Relaxed surfaces of LaSrRuMgO6 (P21)

Miller indices refer to the conventional cell with roughly a = 5.6 Å, b = 5.6 Å, c = 7.9 Å, beta = 90.0°. A slab's termination, or an adsorbate's site, needn't be the most stable one. Unless it was free, the lattice is the bulk crystal's, which may come from another functional.

A (110) slab (6 La, 6 Mg, 36 O, 6 Ru and 6 Sr atoms), relaxed in r2SCAN with the first 20 atoms held:
60
Lattice="7.8804 0 0 -0.0107 7.889 0 0 0 25.8811" pbc="T T F"
O 2.144 1.218 11.827
Sr 3.927 3.029 11.764
O 6.231 4.732 11.832
Sr 3.922 7.029 11.82
O 5.71 1.237 11.933
O 1.62 4.737 11.931
La 7.868 2.876 11.992
La 7.861 6.802 11.973
O 7.835 0.779 13.547
O 2.138 6.864 13.613
O 5.705 6.971 13.631
O 3.846 4.681 13.652
Ru 5.888 0.992 13.843
Mg 1.987 1.001 13.861
Mg 5.862 4.937 13.853
Ru 1.96 4.954 13.861
O 4.002 1.202 14.117
O 6.228 2.923 14.056
O 1.618 3.021 14.061
O 0.013 5.252 14.074
O 6.45 0.909 7.801
O 1.954 5.262 7.779
O 1.67 0.84 7.93
O 5.799 5.077 7.897
Sr 3.911 3.127 8.113
Sr 3.863 6.79 8.091
La 7.832 2.693 8.18
La 0.073 6.805 8.158
O 3.896 0.814 9.626
O 2.094 2.933 9.659
O 5.783 2.984 9.672
O 7.839 4.704 9.662
Ru 1.99 1.003 9.918
Mg 5.889 0.96 9.894
Mg 1.952 4.929 9.9
Ru 5.932 4.914 9.878
O 3.99 5.088 10.01
O 6.199 6.85 10.035
O 0.039 1.228 10.136
O 1.696 6.953 10.087
O 1.698 0.807 15.819
O 6.17 0.797 15.75
O 2.14 5.137 15.755
O 5.677 5.13 15.842
Sr 3.896 3.046 15.887
Sr 3.91 6.998 15.869
La 7.838 2.926 16.038
La 7.842 6.866 16.082
O 1.948 2.91 17.545
O 7.795 4.893 17.499
O 3.84 0.98 17.594
O 5.87 3.04 17.565
Ru 1.948 0.98 17.658
Ru 5.798 4.963 17.685
Mg 5.858 0.997 17.777
O 0.033 1.068 17.805
Mg 1.972 4.944 17.779
O 5.972 6.839 17.841
O 1.857 6.984 17.823
O 3.988 4.961 17.983

A (112) slab (8 La, 8 Mg, 48 O, 8 Ru and 8 Sr atoms), relaxed in r2SCAN with the first 32 atoms held:
80
Lattice="7.889 0 0 0.0276 11.1582 0 0 0 26.9721" pbc="T T F"
O 0.954 9.078 11.808
O 0.944 3.087 12.005
Sr 0.94 6.344 12.013
Mg 2.966 3.488 12.122
Ru 6.901 3.473 12.108
O 4.992 3.776 12.059
Sr 4.829 6.305 12.053
Mg 2.987 9.03 12.074
Ru 6.933 9.052 12.082
La 1.098 0.617 12.16
La 5.023 0.605 12.175
O 5.002 9.144 12.475
O 7.148 10.638 13.249
O 3.164 1.804 13.287
O 7.177 4.954 13.292
O 2.735 7.484 13.392
O 6.685 2.245 13.581
O 2.767 4.733 13.728
O 7.129 7.927 13.692
O 2.676 10.311 13.667
O 4.89 6.285 14.594
O 4.88 0.294 14.791
O 1.039 0.984 14.845
Sr 0.876 3.512 14.838
Sr 4.876 3.552 14.799
Ru 2.948 0.68 14.893
Mg 6.902 0.695 14.907
Mg 6.923 6.238 14.86
Ru 2.98 6.259 14.868
La 5.061 8.982 14.946
La 1.098 8.971 14.96
O 1.049 6.351 15.261
O 2.906 1.976 7.978
O 2.833 4.669 8.215
O 2.932 10.207 8.261
O 6.953 2.579 8.366
La 4.918 3.245 9.146
Ru 3.017 0.645 9.241
O 4.952 0.63 9.22
La 1.075 3.212 9.249
O 4.91 6.061 9.185
O 1.002 6.537 9.162
Ru 2.934 6.114 9.332
Mg 6.914 0.833 9.382
Sr 1.151 9.136 9.419
Sr 4.805 9.204 9.442
Mg 6.9 6.19 9.516
O 1.022 0.681 9.613
O 3.114 7.789 10.421
O 3.177 2.232 10.535
O 7.147 4.576 10.498
O 6.782 10.216 10.518
O 2.769 5.128 10.879
O 6.71 7.55 10.887
O 6.666 1.875 11.022
O 3.17 10.655 10.955
O 3.171 7.89 15.945
O 7.049 10.218 16.036
O 3.199 2.14 16.124
O 6.749 4.601 16.105
O 6.655 7.506 16.44
O 3.238 5.17 16.488
O 2.829 10.66 16.465
O 6.789 1.924 16.559
Sr 0.811 0.66 17.428
Mg 2.997 3.53 17.434
Sr 5.011 0.58 17.476
O 0.985 8.883 17.492
O 0.976 3.42 17.644
Ru 6.846 3.589 17.639
Mg 2.979 8.879 17.646
O 4.941 9.201 17.639
La 0.93 6.444 17.846
Ru 6.907 9.098 17.755
La 5.007 6.467 17.927
O 4.959 3.377 18.013
O 2.961 7.131 18.665
O 7.006 10.696 18.699
O 6.962 5.044 18.771
O 6.908 7.749 19.021

A (11-2) slab (8 La, 8 Mg, 48 O, 8 Ru and 8 Sr atoms), relaxed in r2SCAN with the first 32 atoms held:
80
Lattice="7.889 0 0 -0.0063 11.1431 0 0 0 26.577" pbc="T T F"
O 4.964 10.422 11.568
Sr 4.855 2.019 11.789
Sr 0.855 2.058 11.829
O 0.915 4.6 11.845
O 4.964 5.267 11.779
Mg 2.949 4.866 11.893
Ru 6.894 4.874 11.871
La 5.023 7.737 11.938
La 1.06 7.752 11.949
Mg 2.938 10.485 11.856
Ru 6.873 10.471 11.871
O 0.917 10.368 12.257
O 7.091 6.484 12.994
O 6.663 0.802 13.098
O 3.157 8.827 13.073
O 3.203 3.3 13.178
O 6.682 3.735 13.399
O 2.696 6.185 13.438
O 6.573 9.246 13.399
O 3.143 0.509 13.538
O 1.017 2.068 14.357
Mg 6.88 2.13 14.645
Sr 0.902 4.807 14.579
Sr 4.791 4.847 14.618
O 4.851 7.388 14.635
O 1.011 8.055 14.569
Ru 2.927 2.116 14.661
Ru 2.941 7.663 14.661
Mg 6.885 7.654 14.682
La 1.07 10.526 14.727
La 4.996 10.541 14.739
O 4.859 2.014 15.047
O 2.883 0.472 8.004
O 6.902 4.063 8.145
O 3.028 5.886 8.135
O 6.82 9.497 8.062
O 1.045 7.515 8.914
Sr 0.878 10.378 8.91
O 1.043 2.264 9.012
Sr 4.942 10.433 8.989
Ru 2.945 1.902 9.129
O 4.883 1.969 9.052
Mg 6.893 2.257 9.087
La 0.951 4.809 9.101
Mg 6.908 7.873 9.078
La 5.053 4.862 9.168
Ru 2.922 7.451 9.181
O 4.88 7.499 9.321
O 3.078 3.701 10.116
O 2.799 9.168 10.141
O 7.076 6.046 10.257
O 7.113 0.513 10.358
O 2.797 0.994 10.734
O 6.69 3.349 10.745
O 2.796 6.565 10.805
O 7.07 8.828 10.841
O 3.097 9.319 15.702
O 7.068 0.46 15.783
O 2.75 3.627 15.806
O 6.996 5.983 15.784
O 2.755 6.503 16.207
O 2.659 0.91 16.251
O 6.997 3.279 16.437
O 6.726 9.006 16.403
O 4.932 10.838 17.341
Mg 2.902 4.775 17.421
O 4.943 4.872 17.357
Ru 6.902 5.096 17.393
Sr 4.785 7.622 17.437
Ru 6.885 10.7 17.403
La 1.05 2.237 17.518
La 4.863 2.226 17.469
Mg 2.959 10.245 17.491
O 0.878 10.452 17.523
Sr 0.996 7.738 17.578
O 0.891 4.845 17.694
O 2.971 2.981 18.436
O 6.923 1.11 18.47
O 6.815 6.545 18.491
O 2.966 8.598 18.458

A (001) slab (4 La, 4 Mg, 24 O, 4 Ru and 4 Sr atoms), relaxed in r2SCAN with the first 18 atoms held:
40
Lattice="5.5843 0 0 0 5.5724 0 0 0 29.696" pbc="T T F"
Mg 1.383 0.012 11.979
Ru 4.182 2.792 11.958
O 5.358 1.267 12.139
O 0.1 3.991 12.134
O 3.837 2.837 13.844
Sr 1.334 2.668 13.92
Sr 4.205 5.454 13.92
O 1.702 0.051 13.996
O 5.44 1.205 15.705
O 0.181 4.053 15.7
Ru 1.357 0.006 15.881
Mg 4.156 2.798 15.86
O 2.583 1.513 16.226
O 2.874 4.365 16.224
O 0.993 5.519 17.827
La 4.145 0.15 17.859
O 4.531 2.733 17.893
La 1.379 2.937 17.861
O 0.048 1.436 7.911
O 0.011 4.297 7.942
Mg 4.167 2.857 8.047
Ru 1.298 0.071 8.147
O 2.728 1.413 8.356
O 2.719 4.28 8.373
La 4.11 0.104 9.918
La 1.387 2.876 9.911
O 1.019 0.05 9.983
O 4.534 2.761 10.02
O 2.662 1.581 11.6
O 2.949 4.303 11.597
O 2.618 1.621 19.55
O 3.002 4.335 19.564
Ru 4.192 2.78 19.86
Mg 1.355 5.558 19.945
O 5.293 1.204 19.983
O 0.154 3.914 19.991
Sr 1.408 2.576 21.684
Sr 4.039 5.464 21.682
O 3.931 2.816 21.769
O 1.64 0.128 21.934

A (110) slab (6 La, 6 Mg, 36 O, 6 Ru and 6 Sr atoms, net moment 0.3 μB), relaxed in r2SCAN with the first 20 atoms held:
60
Lattice="7.8804 0 0 -0.0107 7.889 0 0 0 25.9186" pbc="T T F"
O 7.835 0.779 11.764
O 2.138 6.864 11.83
O 5.705 6.971 11.849
O 3.846 4.681 11.87
Mg 1.987 1.001 12.078
Ru 5.888 0.992 12.061
Mg 5.862 4.937 12.071
Ru 1.96 4.954 12.079
O 4.002 1.202 12.334
O 6.228 2.923 12.274
O 1.618 3.021 12.279
O 0.013 5.252 12.292
Sr 3.916 6.982 13.927
O 6.231 0.796 13.995
Sr 3.922 3.093 13.982
O 2.133 5.171 13.989
O 1.62 0.801 14.093
La 7.861 2.866 14.135
O 5.699 5.19 14.096
La 7.858 6.829 14.154
O 3.849 0.939 7.99
O 1.907 2.881 8.089
O 5.928 3.033 8.077
O 7.807 4.944 8.065
Mg 5.892 0.974 8.171
Mg 1.973 4.927 8.155
Ru 2.016 1.008 8.271
Ru 5.941 4.896 8.26
O 4.033 4.961 8.311
O 5.969 6.827 8.417
O 1.895 6.967 8.405
O 0.042 0.976 8.496
Sr 3.933 3.009 9.924
La 0.007 2.858 10.024
La 0.009 6.839 10.016
Sr 3.939 6.948 9.964
O 2.166 1.214 10.104
O 6.185 4.728 10.105
O 5.7 1.239 10.175
O 1.668 4.74 10.172
O 7.796 4.744 15.812
O 3.864 0.786 15.897
O 2.105 2.927 15.909
O 5.725 3.026 15.869
Ru 1.932 0.995 16.041
Mg 5.881 1.002 16.017
Mg 1.975 4.932 16.045
Ru 5.833 4.964 16.021
O -0.001 1.268 16.175
O 1.625 6.927 16.198
O 6.166 6.899 16.253
O 3.95 5.141 16.383
Sr 3.945 2.911 17.723
La 7.707 2.951 17.82
Sr 4.027 7.172 17.788
La 0.031 6.663 17.874
O 2.031 1.058 18.012
O 6.16 4.816 18.036
O 5.832 1.277 18.142
O 1.358 4.846 18.174

A (12-1) slab (10 La, 10 Mg, 60 O, 10 Ru and 10 Sr atoms), relaxed in r2SCAN with the first 40 atoms held:
100
Lattice="9.6498 0 0 -3.2039 10.6883 0 0 0 28.7159" pbc="T T F"
O 1.66 9.803 12.218
O 3.787 1.743 12.276
O -1.378 4.721 12.305
Sr 8.876 2.048 12.387
O 2.175 7.085 12.397
O 6.62 9.62 12.395
O 3.563 4.445 12.575
La 7.26 7.234 12.605
Ru 2.407 2.925 13.068
Ru 0.835 8.278 13.073
O 1.397 1.34 13.504
Sr 4.015 9.283 13.542
O 4.804 6.881 13.698
La 5.632 3.818 13.783
O 1.067 4.07 13.82
O -0.545 9.521 13.763
O 6.106 1.226 13.873
O -0.155 6.807 13.941
Mg -0.764 4.861 14.258
Mg -2.421 10.227 14.271
O 8.087 3.006 14.596
O 7.01 5.635 14.654
O 1.845 8.613 14.683
O 8.602 0.289 14.775
O 3.397 2.824 14.772
Sr 2.45 5.94 14.765
La 4.037 0.437 14.982
O 6.786 8.337 14.953
Ru 5.63 6.816 15.445
Ru 7.261 1.481 15.451
Sr 0.792 2.487 15.92
O 4.62 5.231 15.882
O 1.582 0.084 16.075
O 5.882 2.724 16.141
La -0.795 7.71 16.161
O 4.29 7.962 16.198
O 6.272 0.011 16.318
O -0.321 5.117 16.251
Mg 4.006 3.43 16.649
Mg 2.459 8.753 16.635
O 3.648 6.264 7.418
Ru 2.386 5.59 8.409
O 1.979 3.789 8.606
O 4.644 9.72 8.976
Sr 7.219 1.452 9.137
O 1.102 6.71 9.086
O 6.056 4.162 9.152
La 5.593 6.722 9.225
O 0.024 9.509 9.444
Mg 0.74 2.543 9.621
Mg -0.738 7.758 9.582
O -1.684 6.001 9.799
O 5.041 1.118 9.917
O 6.994 8.467 9.93
Sr 2.321 9.061 9.933
O 8.647 3.264 9.979
O 3.416 5.666 10.014
O 0.257 0.677 10.12
La 4.143 3.194 10.29
Ru 7.263 4.427 10.645
Ru 5.636 9.728 10.579
O 4.613 8.097 11.065
La -0.791 10.488 11.208
O 1.633 2.987 11.276
Sr 0.771 5.407 11.328
O 7.478 0.192 11.397
O 5.843 5.622 11.399
O 6.376 2.93 11.593
O -0.315 7.875 11.554
Mg 5.646 0.969 11.876
Mg 3.976 6.349 11.921
O 8.321 1.733 17.034
Sr 5.702 9.883 17.048
O 2.186 4.315 17.107
O 1.52 7.012 17.1
O 0.597 9.495 17.116
O 6.546 6.667 17.235
O 3.485 1.573 17.282
La 7.248 4.238 17.513
Ru 2.421 0.063 17.898
Ru 0.769 5.35 17.908
Sr 3.979 6.213 18.175
O -1.758 9.128 18.321
La 5.643 1.27 18.468
O 4.69 3.803 18.486
O 1.091 1.211 18.633
O 0 3.78 18.64
O 3.082 8.767 18.594
O -0.696 6.602 18.662
Mg 8.884 1.895 18.949
Mg 7.177 7.462 18.891
O 7.137 2.714 19.234
Sr 2.477 3.173 19.324
O 7.931 0.002 19.393
O 1.851 5.761 19.441
La 0.906 8.273 19.355
O 0.395 10.68 19.457
O 5.449 7.761 19.794
Ru 4.203 9.079 20.105
O 2.874 8.946 21.214

A (11-2) slab (8 La, 8 Mg, 48 O, 8 Ru and 8 Sr atoms), relaxed in r2SCAN with the first 32 atoms held:
80
Lattice="7.889 0 0 -0.0063 11.1431 0 0 0 27.0197" pbc="T T F"
O 1.028 7.633 11.789
O 1.028 2.478 12
Sr 0.913 10.373 12.011
Sr 4.801 10.413 12.05
O 4.868 1.811 12.067
Ru 2.958 2.085 12.092
Mg 6.902 2.077 12.114
Ru 2.937 7.682 12.092
Mg 6.891 7.696 12.077
La 1.087 4.948 12.159
La 5.013 4.963 12.171
O 4.87 7.579 12.478
O 3.155 3.696 13.215
O 7.11 6.039 13.294
O 2.721 9.156 13.319
O 7.156 0.511 13.399
O 2.746 0.947 13.62
O 2.637 6.457 13.621
O 6.649 3.396 13.659
O 7.09 8.863 13.76
O 4.964 10.422 14.578
Sr 4.855 2.019 14.8
Sr 0.855 2.058 14.839
O 4.964 5.267 14.79
O 0.915 4.6 14.856
Mg 2.949 4.866 14.903
Ru 6.894 4.874 14.882
La 5.023 7.737 14.948
Mg 2.938 10.485 14.867
Ru 6.873 10.471 14.882
La 1.06 7.752 14.96
O 0.917 10.368 15.268
O 7.015 6.025 7.909
O 6.73 9.04 8.059
O 7.001 3.079 8.348
O 2.84 6.731 8.277
Sr 4.964 7.38 8.833
Sr 0.827 7.527 8.997
O 4.919 4.704 9.189
O 0.944 10.381 9.169
O 4.926 10.85 9.155
Ru 6.853 4.849 9.271
Mg 2.938 5.129 9.331
Ru 6.859 10.334 9.283
La 5.137 2.223 9.519
Mg 2.954 10.362 9.485
La 0.898 2.258 9.556
O 0.948 4.701 9.657
O 7.053 0.914 10.415
O 3.095 3.2 10.42
O 6.666 6.332 10.551
O 3.269 8.836 10.602
O 2.723 0.614 10.83
O 6.654 3.618 10.923
O 6.741 9.372 10.856
O 3.115 6.016 11.104
O 6.695 0.857 15.984
O 3.114 3.358 16.131
O 7.095 6.477 16.056
O 3.14 8.791 16.087
O 6.48 9.273 16.435
O 3.165 0.547 16.474
O 6.757 3.788 16.498
O 2.757 6.201 16.523
O 1.002 2.099 17.433
Sr 1.078 4.642 17.4
Sr 4.694 4.746 17.494
Mg 6.895 7.754 17.512
Mg 6.903 1.97 17.59
Ru 2.998 7.816 17.663
O 1.004 7.979 17.697
Ru 2.982 2.169 17.752
O 4.897 7.347 17.801
O 4.939 2.145 17.851
La 1.121 10.724 17.878
La 4.903 10.814 17.934
O 6.995 0.216 18.658
O 2.849 3.735 18.761
O 3.131 9.211 18.827
O 2.856 0.802 19.029

A (120) slab (10 La, 10 Mg, 60 O, 10 Ru and 10 Sr atoms), relaxed in r2SCAN with the first 36 atoms held:
100
Lattice="7.8804 0 0 -0.0213 12.4816 0 0 0 28.1187" pbc="T T F"
La 7.858 9.944 11.802
O 4.002 4.03 11.853
O 2.149 1.758 12.079
O 5.715 1.865 12.063
O 2.133 8.318 12.169
O 5.699 8.37 12.264
Sr 3.922 6.345 12.819
O 3.836 12.181 12.806
Ru 1.971 0.025 12.919
Mg 5.873 0.006 12.916
O 0.024 0.374 13.026
La 7.861 6.178 13.036
O 1.62 4.206 13.649
O 6.231 4.17 13.557
O 6.218 10.64 13.746
O 1.607 10.736 13.719
O 7.824 8.445 13.94
Sr 3.927 2.532 14.031
Ru 5.878 8.741 14.154
Mg 1.976 8.755 14.167
La 7.868 2.459 14.295
O 3.992 9.027 14.346
O 2.138 6.755 14.572
O 5.705 6.862 14.556
O 2.144 0.834 14.662
O 5.71 0.885 14.757
O 3.846 4.696 15.299
Sr 3.911 11.342 15.313
Ru 1.96 5.022 15.412
Mg 5.862 5.003 15.409
O 0.013 5.371 15.519
La 7.85 11.175 15.529
O 6.22 9.166 16.05
O 1.61 9.203 16.142
O 6.228 3.156 16.239
O 1.618 3.251 16.212
O 3.891 2.589 7.735
Mg 5.938 2.377 8.124
Ru 2.044 2.467 8.11
O 0.063 2.822 8.125
La 7.777 8.459 8.302
O 6.358 6.638 8.561
O 1.577 6.703 8.655
O 7.752 10.922 8.736
O 1.804 0.752 8.799
O 6.063 0.645 8.906
Sr 4.034 5.218 9.099
Mg 1.945 11.246 9.225
Ru 5.899 11.243 9.271
La 7.852 4.99 9.414
O 4.004 11.401 9.396
O 5.827 9.357 9.523
O 2.168 3.661 9.551
O 1.911 9.272 9.572
O 5.696 3.47 9.722
Sr 3.938 1.274 10.367
O 3.84 7.247 10.367
Ru 1.965 7.52 10.418
Mg 5.825 7.493 10.427
La 0.016 1.195 10.554
O 7.866 7.792 10.601
O 6.25 11.641 11.059
O 1.557 11.706 11.117
O 1.666 5.755 11.233
O 6.168 5.643 11.269
O 7.845 3.446 11.426
Sr 3.889 9.955 11.573
Mg 1.996 3.78 11.717
Ru 5.878 3.754 11.688
O 7.829 0.974 16.334
Sr 3.869 7.647 16.524
Mg 1.929 1.249 16.747
Ru 5.91 1.286 16.664
O 3.983 1.52 16.865
La 0.019 7.528 16.857
O 2.071 11.723 17.007
O 5.779 11.848 16.984
O 2.177 5.904 17.09
O 5.491 5.888 17.242
O 3.881 9.85 17.72
Sr 3.871 3.829 17.854
Ru 1.963 10.01 17.936
Mg 5.894 10.023 17.936
O 0.017 10.26 17.91
La 0.187 3.491 18.367
O 6.221 1.557 18.56
O 1.395 1.469 18.716
O 5.991 8.098 18.678
O 1.912 8.21 18.666
O 7.731 6.139 18.848
Sr 3.925 0.01 18.888
Ru 5.818 6.2 19.041
Mg 1.991 6.237 19.073
La 7.723 12.236 19.171
O 1.986 4.329 19.337
O 5.843 4.446 19.471
O 4.088 6.554 19.616
O 2.159 10.845 19.642
O 5.673 11.015 19.723
Sr 4.065 9.089 20.057

A (111) slab (6 La, 6 Mg, 36 O, 6 Ru and 6 Sr atoms), relaxed in r2SCAN with the first 23 atoms held:
60
Lattice="7.889 0 0 3.9636 8.8173 0 0 0 26.1662" pbc="T T F"
O 7.121 3.173 11.111
Sr 4.876 7.525 11.295
Sr 8.765 7.501 11.345
O 2.648 2.995 11.611
O 2.707 0.225 12.243
O 8.928 5.104 12.151
O 4.88 4.433 12.317
Ru 2.948 4.831 12.292
Mg 6.902 4.85 12.301
O 7.101 0.74 12.388
O 3.224 6.611 12.948
La 5.034 2.138 13.244
La 1.07 2.131 13.262
O 6.703 6.538 13.432
O 8.826 8.285 13.763
O 7.101 3.621 13.939
Ru 6.916 8.347 14.031
Mg 10.859 8.324 14.03
O 2.732 4.131 14.078
O 4.985 8.558 14.375
O 3.168 1.404 14.636
Sr 8.812 5.756 14.821
Sr 4.812 5.731 14.871
Sr 1.194 0.588 8.125
O 6.679 4.721 8.274
O 4.932 6.882 8.471
O 7.026 1.973 8.729
O 2.838 2.655 8.843
O 8.825 6.236 8.859
Ru 6.855 6.484 8.857
Mg 10.805 6.678 8.957
O 7.027 8.364 9.334
La 4.936 3.697 9.637
La 8.918 3.875 9.686
O 10.73 8.287 9.961
O 0.974 1.174 10.414
O 3.21 5.336 10.351
Mg 2.999 1.298 10.457
Ru 6.943 1.303 10.482
O 6.656 5.978 10.617
O 4.984 1.536 10.788
O 6.608 1.203 15.135
O 4.946 3.304 15.658
O 10.746 7.148 15.687
O 8.814 2.661 15.779
Ru 6.887 3.046 15.83
Mg 2.903 3.077 15.885
O 7.032 7.845 15.982
O 7.038 4.848 16.413
La 1.135 0.547 16.76
La 5.012 0.471 16.779
O 2.852 4.806 17.041
Mg 7.007 6.478 17.362
O 3.206 1.722 17.485
Ru 10.847 6.682 17.472
O 6.585 2.345 17.56
O 4.968 6.429 17.663
O 8.945 6.903 17.75
O 11.101 8.47 18.004
Sr 4.796 3.877 18.088

A (210) slab (10 La, 10 Mg, 60 O, 10 Ru and 10 Sr atoms, net moment 0.2 μB), relaxed in r2SCAN with the first 38 atoms held:
100
Lattice="7.8804 0 0 -0.0107 12.4655 0 0 0 28.0144" pbc="T T F"
Sr 3.922 9.483 12.042
Mg 1.987 3.119 12.07
Ru 5.888 3.116 12.051
La 7.861 9.219 12.115
O 4.002 3.229 12.376
O 2.133 11.452 12.705
O 5.699 11.436 12.813
O 6.228 4.88 12.864
O 1.618 4.972 12.9
O 3.846 6.676 13.036
Sr 3.927 0.724 13.219
Ru 1.96 6.869 13.322
Mg 5.862 6.856 13.308
La 7.868 0.508 13.387
O 0.013 7.084 13.617
O 2.138 8.759 13.69
O 5.705 8.855 13.741
O 6.231 2.319 13.823
O 1.62 2.292 13.918
O 7.824 10.491 14.198
Sr 3.922 4.501 14.538
Ru 5.878 10.6 14.547
La 7.861 4.237 14.611
Mg 1.976 10.602 14.566
O 3.992 10.713 14.873
O 2.133 6.47 15.202
O 5.699 6.454 15.309
O 6.218 12.364 15.36
O 1.607 12.456 15.396
O 3.846 1.694 15.533
Sr 3.916 8.208 15.716
Ru 1.96 1.887 15.818
Mg 5.862 1.874 15.804
La 7.858 7.991 15.883
O 0.013 2.102 16.114
O 2.138 3.777 16.186
O 5.705 3.873 16.238
O 6.22 9.802 16.319
O 1.815 2.86 7.782
O 5.903 9.121 7.914
O 6.023 2.468 8.113
O 3.867 4.377 8.391
Mg 5.913 4.392 8.4
O 1.947 6.23 8.489
Ru 2.023 4.434 8.59
Sr 4.09 10.569 8.575
La 7.722 10.59 8.7
O 0.062 4.376 8.839
O 6.127 12.107 8.83
O 5.881 6.347 8.899
O 1.732 12.27 8.887
Sr 4.022 1.851 9.287
La 7.666 1.855 9.3
Ru 5.952 8.094 9.483
O 0.006 8.195 9.452
Mg 1.967 8.008 9.645
O 3.964 8.258 9.727
O 1.762 9.97 10.317
O 5.719 4.026 10.407
O 2.176 4.152 10.362
O 6.113 9.868 10.49
O 3.878 11.743 10.624
Sr 4.056 5.811 10.703
Ru 1.979 11.923 10.791
Mg 5.871 11.893 10.839
La 7.767 5.529 10.88
O 0.026 11.963 11.089
O 2.175 1.303 11.201
O 5.704 1.394 11.22
O 1.67 7.251 11.439
O 6.164 7.327 11.367
O 7.83 2.998 11.721
O 1.635 9.846 16.471
O 7.827 5.547 16.831
Mg 1.989 5.593 16.986
Sr 3.833 11.837 17.035
Ru 5.851 5.616 17.075
La 0.003 11.657 17.108
O 3.943 5.679 17.321
O 1.714 7.451 17.694
O 2.117 1.545 17.767
O 5.763 1.78 17.926
Sr 3.875 3.297 18.131
O 6.076 7.386 18.058
La -0.001 3.162 18.218
O 3.852 9.186 18.157
Mg 5.851 9.409 18.207
Ru 1.888 9.315 18.417
O 7.843 9.318 18.516
O 1.977 11.207 18.736
O 5.868 11.387 18.66
O 6.174 4.822 18.888
O 1.61 4.9 19.01
La 0.183 6.729 19.288
Sr 3.814 6.977 19.27
Mg 1.956 0.51 19.428
Ru 5.768 0.624 19.41
O 7.801 0.896 19.375
O 3.968 0.9 19.822
O 1.948 8.358 20.071

A (011) slab (6 La, 6 Mg, 36 O, 6 Ru and 6 Sr atoms), relaxed in r2SCAN with the first 22 atoms held:
60
Lattice="5.5843 0 0 0.015 9.6515 0 0 0 29.255" pbc="T T F"
Mg 4.187 6.466 12.335
Mg 1.398 1.591 12.37
O 0.212 7.321 13.268
O 2.681 2.793 13.439
Sr 4.235 9.583 13.384
O 5.373 2.186 13.487
O 4.561 4.768 13.455
La 1.409 4.912 13.604
O 1.732 9.619 13.566
O 2.904 7.073 13.825
Ru 4.197 3.213 14.628
Ru 1.387 8.054 14.618
O 5.47 8.889 15.495
Sr 1.349 1.541 15.659
O 0.115 3.762 15.708
O 2.971 4.365 15.659
O 1.023 6.43 15.693
O 3.852 1.7 15.753
La 4.175 6.522 15.877
O 2.614 8.642 16.047
Mg 4.172 0.031 16.885
Mg 1.398 4.808 16.92
Mg 1.328 8.106 8.232
O 5.158 8.485 8.736
O 0.137 4.163 8.864
O 2.507 9.4 8.869
O 4.599 1.576 8.985
O 1.747 6.454 8.985
Sr 4.182 6.193 9.115
La 1.368 1.852 9.182
O 2.814 3.848 9.288
Ru 4.171 0.027 9.944
Ru 1.376 4.847 10.059
O 0.154 0.5 11.056
O 2.997 1.153 11.118
O 5.549 5.736 11.055
O 3.869 8.121 11.139
O 1.03 3.233 11.197
Sr 1.406 7.986 11.244
La 4.166 3.291 11.256
O 2.691 5.434 11.47
Sr 4.235 3.188 17.841
O 0.016 1.043 18.043
O 2.667 5.991 17.989
O 4.546 8.028 18.028
O 5.385 5.41 18.055
O 1.771 3.206 18.186
La 1.423 8.106 18.191
O 2.761 0.567 18.289
Ru 4.187 6.456 19.229
Ru 1.438 1.624 19.301
Sr 1.365 4.982 20.034
O 2.939 7.587 20.12
La 4.251 9.533 20.131
O 0.986 0.037 20.229
O 0.046 7.068 20.223
O 0.261 2.723 20.395
O 3.806 4.928 20.374
O 2.958 1.921 20.562
Mg 4.179 3.237 21.019
